Relaxed surfaces of Ta3Al3C (Fd-3m)

Miller indices refer to the conventional cell with roughly a = 11.8 Å. A slab's termination, or an adsorbate's site, needn't be the most stable one. Unless it was free, the lattice is the bulk crystal's, which may come from another functional.

A (111) slab (24 Al, 8 C and 24 Ta atoms), relaxed in r2SCAN with the first 28 atoms held:
56
Lattice="8.2991 0 0 -4.1495 7.1872 0 0 0 27.5246" pbc="T T F"
Al 4.272 0.071 6.182
Al 8.177 0.071 6.182
Al 6.224 3.453 6.182
C 2.075 3.594 6.571
Al 6.224 1.198 7.165
Al 2.075 0.418 7.528
Ta 0.483 2.675 7.45
Ta 3.666 2.675 7.45
Al -0.675 5.181 7.528
Al 4.824 5.181 7.528
Ta 2.075 5.431 7.45
Ta 4.692 0.313 9.231
Ta 7.757 0.313 9.231
Ta 6.224 2.967 9.231
C 0.02 2.407 9.563
C 4.129 2.407 9.563
Al -2.075 5.989 9.554
C 2.075 5.966 9.563
Ta 2.075 1.773 10.028
Ta 0.498 4.504 10.028
Ta 3.651 4.504 10.028
Al -2.075 4.316 11.538
Al -3.524 6.826 11.538
Al -0.626 6.826 11.538
Ta -0.498 2.108 11.722
Ta 4.648 2.108 11.722
Ta 2.075 6.565 11.722
Al 2.075 3.594 12.048
Al 2.075 1.207 12.997
C 6.224 1.198 12.955
Al 0.008 4.787 12.997
Al 4.142 4.787 12.997
Al -2.075 5.989 13.898
Ta 4.647 0.287 14.219
Ta 7.801 0.287 14.219
Ta 6.224 3.019 14.219
Al 0.633 2.761 14.474
Al 3.517 2.761 14.474
Al 2.075 5.258 14.474
Ta 2.075 0.648 15.892
Ta -0.477 5.067 15.892
Ta 4.626 5.067 15.892
C 4.151 0.001 16.339
C 8.297 0.001 16.339
C 6.224 3.591 16.339
Al 2.075 3.594 16.509
Ta -0.546 2.081 16.857
Ta 4.695 2.081 16.857
Ta 2.075 6.62 16.857
Ta -2.075 4.389 18.292
Ta -3.461 6.79 18.292
Ta -0.688 6.79 18.292
Al 2.075 1.979 18.557
Al 0.677 4.401 18.557
Al 3.473 4.401 18.557
Al 6.224 1.198 18.877

A (111) slab with CO added as an adsorbate (24 Al, 9 C, 1 O and 24 Ta atoms), relaxed in r2SCAN with the first 28 atoms held:
58
Lattice="8.2991 0 0 -4.1495 7.1872 0 0 0 27.5246" pbc="T T F"
Al 4.272 0.071 6.182
Al 8.177 0.071 6.182
Al 6.224 3.453 6.182
C 2.075 3.594 6.571
Al 6.224 1.198 7.165
Al 2.075 0.418 7.528
Ta 0.483 2.675 7.45
Ta 3.666 2.675 7.45
Al -0.675 5.181 7.528
Al 4.824 5.181 7.528
Ta 2.075 5.431 7.45
Ta 4.692 0.313 9.231
Ta 7.757 0.313 9.231
Ta 6.224 2.967 9.231
C 0.02 2.407 9.563
C 4.129 2.407 9.563
Al -2.075 5.989 9.554
C 2.075 5.966 9.563
Ta 2.075 1.773 10.028
Ta 0.498 4.504 10.028
Ta 3.651 4.504 10.028
Al -2.075 4.316 11.538
Al -3.524 6.826 11.538
Al -0.626 6.826 11.538
Ta -0.498 2.108 11.722
Ta 4.648 2.108 11.722
Ta 2.075 6.565 11.722
Al 2.075 3.594 12.048
Al 2.075 1.205 12.991
C 6.224 1.193 12.955
Al 0.007 4.793 12.995
Al 4.142 4.793 12.995
Al -2.075 5.992 13.898
Ta 4.636 0.289 14.214
Ta 7.813 0.289 14.214
Ta 6.224 3.003 14.215
Al 0.623 2.758 14.457
Al 3.526 2.758 14.457
Al 2.075 5.291 14.47
Ta 2.075 0.653 15.901
Ta -0.502 5.075 15.926
Ta 4.651 5.075 15.926
C 4.166 0.005 16.328
C 8.283 0.005 16.328
C 6.224 3.562 16.324
Al 2.075 3.624 16.42
Ta -0.496 2.104 16.868
Ta 4.646 2.104 16.868
Ta 2.075 6.597 16.924
Ta -3.526 6.804 18.279
Ta -0.623 6.804 18.279
Al 2.075 2.043 18.4
Ta -2.075 4.303 18.353
Al 0.706 4.366 18.482
Al 3.444 4.366 18.482
Al 6.224 1.276 18.898
C -2.075 5.759 19.736
O -2.075 6.969 20.152

A (111) slab with CO added as an adsorbate (24 Al, 9 C, 1 O and 24 Ta atoms), relaxed in r2SCAN with the first 28 atoms held:
58
Lattice="8.2991 0 0 -4.1495 7.1872 0 0 0 27.5246" pbc="T T F"
Al 6.224 1.198 6.172
Al 2.075 1.984 6.495
Al 0.681 4.398 6.495
Al 3.468 4.398 6.495
Ta -2.075 4.39 6.738
Ta -3.46 6.789 6.738
Ta -0.689 6.789 6.738
Ta -0.539 2.084 8.192
Ta 4.689 2.084 8.192
Ta 2.075 6.612 8.192
Al 2.075 3.594 8.558
C -2.075 3.597 8.687
C -4.147 7.186 8.687
C -0.003 7.186 8.687
Ta 2.075 0.652 9.142
Ta -0.473 5.065 9.142
Ta 4.622 5.065 9.142
Al 0.626 2.757 10.61
Al 3.524 2.757 10.61
Al 2.075 5.267 10.61
Ta 4.648 0.288 10.794
Ta 7.801 0.288 10.794
Ta 6.224 3.018 10.794
Al -2.075 5.989 11.121
Al 2.075 1.198 12.048
C 6.224 1.198 12.048
Al 0 4.791 12.048
Al 4.15 4.791 12.048
Al 2.075 3.594 13.002
Ta -0.509 2.102 13.319
Ta 4.659 2.102 13.319
Ta 2.075 6.577 13.318
Al -2.075 4.347 13.489
Al -3.498 6.811 13.489
Al -0.652 6.811 13.489
Ta 2.075 1.758 15.025
Ta 0.485 4.512 15.025
Ta 3.665 4.512 15.025
C 0.013 2.404 15.455
C 4.137 2.404 15.455
Al -2.075 5.99 15.499
C 2.075 5.974 15.455
Ta 4.667 0.299 15.809
Ta 7.782 0.299 15.809
Ta 6.224 2.997 15.809
Al 2.075 0.429 17.519
Ta 0.468 2.666 17.545
Ta 3.682 2.666 17.545
Al -0.665 5.176 17.519
Al 4.815 5.176 17.519
Ta 2.075 5.449 17.547
Al 6.224 1.199 17.803
Al 4.296 0.084 18.837
Al 8.152 0.084 18.837
Al 6.224 3.425 18.837
C 2.075 3.596 18.774
C 2.075 3.56 20.084
O 2.075 3.525 21.246

A (211) slab (60 Al, 20 C and 60 Ta atoms), relaxed in r2SCAN with the first 45 atoms held:
140
Lattice="8.2991 0 0 0 20.3284 0 0 0 26.3031" pbc="T T F"
Ta 2.075 1.254 11.09
Ta 2.075 16.5 11.09
C 2.075 3.388 11.666
Al 6.224 3.388 11.666
Al 6.224 7.704 11.666
Al 2.075 13.552 11.666
C 6.224 13.552 11.666
Al 6.224 19.401 11.666
Ta 2.075 5.522 12.241
Ta 2.075 10.604 12.241
Al 2.075 18.89 12.388
Al 4.775 5.338 12.503
Al 7.673 5.338 12.503
Ta 4.648 12.298 12.576
Ta 7.801 12.298 12.576
Ta 4.648 17.38 12.576
Ta 7.801 17.38 12.576
Al 0 0 12.864
Al 4.15 0 12.864
C 0 10.164 12.864
C 4.15 10.164 12.864
Ta 0.498 2.948 13.152
Ta 3.651 2.948 13.152
Ta 0.498 8.03 13.152
Ta 3.651 8.03 13.152
Al 0.626 14.991 13.225
Al 3.524 14.991 13.225
Al 6.224 1.439 13.339
Ta 6.224 9.724 13.486
Ta 6.224 14.806 13.486
Al 2.075 0.928 14.062
C 2.075 6.776 14.062
Al 6.224 6.776 14.062
Al 2.075 12.625 14.062
Al 2.075 16.94 14.062
C 6.224 16.94 14.062
Ta 6.224 3.828 14.637
Ta 6.224 19.074 14.637
Al 6.224 12.114 14.784
Al 0.626 18.89 14.898
Al 3.524 18.89 14.898
Ta 0.498 5.522 14.972
Ta 3.651 5.522 14.972
Ta 0.498 10.604 14.972
Ta 3.651 10.604 14.972
Al 2.075 12.228 7.544
Al 4.838 18.737 7.455
Al 7.611 18.737 7.455
Al 6.224 16.036 7.581
Ta 2.075 18.878 7.742
Ta 2.075 3.532 7.776
C 4.219 3.279 7.95
C 8.23 3.279 7.95
Ta 4.738 5.357 7.958
Ta 7.711 5.357 7.958
Ta 4.737 10.705 7.954
Ta 7.711 10.705 7.954
Al 0.558 8.117 8.063
Al 3.592 8.117 8.063
Al 4.619 13.745 8.105
Al 7.83 13.745 8.105
Ta 0.57 1.253 8.431
Ta 3.58 1.253 8.431
Ta 0.595 16.572 8.471
Ta 3.554 16.572 8.471
Ta 6.224 2.943 8.776
Al 2.075 5.973 8.793
Ta 6.224 7.877 8.849
Al 6.224 20.322 8.993
Al 2.075 10.118 9.163
Al 2.075 14.406 9.16
C 6.224 10.08 9.278
C 2.075 20.288 9.288
Ta 6.224 12.223 9.93
Ta 6.224 17.329 9.949
Al 0.642 12.157 10.025
Al 3.508 12.157 10.025
Al 6.224 5.354 10.104
Ta 0.524 3.835 10.184
Ta 3.626 3.835 10.184
Ta 0.465 19.073 10.198
Ta 3.684 19.073 10.198
Al 0.069 6.776 10.403
Al 4.081 6.776 10.403
C 0.012 16.924 10.466
C 4.138 16.924 10.466
Al 4.812 1.398 10.806
Al 7.637 1.398 10.806
Ta 4.664 9.742 10.754
Ta 7.784 9.742 10.754
Ta 4.737 14.847 10.761
Ta 7.712 14.847 10.761
Al 2.075 8.244 10.921
C 4.165 3.405 15.265
C 8.283 3.405 15.265
Al 0.008 13.474 15.363
Al 4.142 13.474 15.363
Ta 4.653 16.503 15.496
Ta 7.795 16.503 15.496
Ta 4.634 1.267 15.56
Ta 7.814 1.267 15.56
Al 4.815 8.225 15.647
Al 7.634 8.225 15.647
Al 2.075 15.003 15.691
Ta 2.075 3.037 15.756
Ta 2.075 8.052 15.844
Al 2.075 0.031 16.497
Al 6.224 5.871 16.54
C 2.075 10.204 16.456
Al 6.224 10.292 16.541
Al 6.224 14.435 16.478
C 6.224 20.312 16.451
Ta 2.075 17.387 16.991
Ta 2.075 12.369 17.054
Al 2.075 5.357 17.292
Ta 4.524 3.706 17.388
Ta 7.925 3.706 17.388
Ta 4.675 19.066 17.357
Ta 7.773 19.066 17.357
Al 0.085 6.828 17.731
Al 4.064 6.828 17.731
Ta 0.489 9.681 17.745
Ta 3.66 9.681 17.745
C 0.025 17.012 17.729
C 4.125 17.012 17.729
Al 4.763 12.22 17.839
Al 7.685 12.22 17.839
Ta 0.448 14.896 17.86
Ta 3.701 14.896 17.86
Ta 6.224 1.413 17.989
Ta 6.224 16.692 17.975
Al 6.224 8.295 18.18
Al 0.623 1.238 18.301
Al 3.526 1.238 18.301
C 6.224 3.444 18.447
C 2.075 13.89 18.53
Al 2.075 3.331 18.734
Al 2.075 19.396 18.867
Al 2.075 7.905 19.04
Al 6.224 14.186 19.089
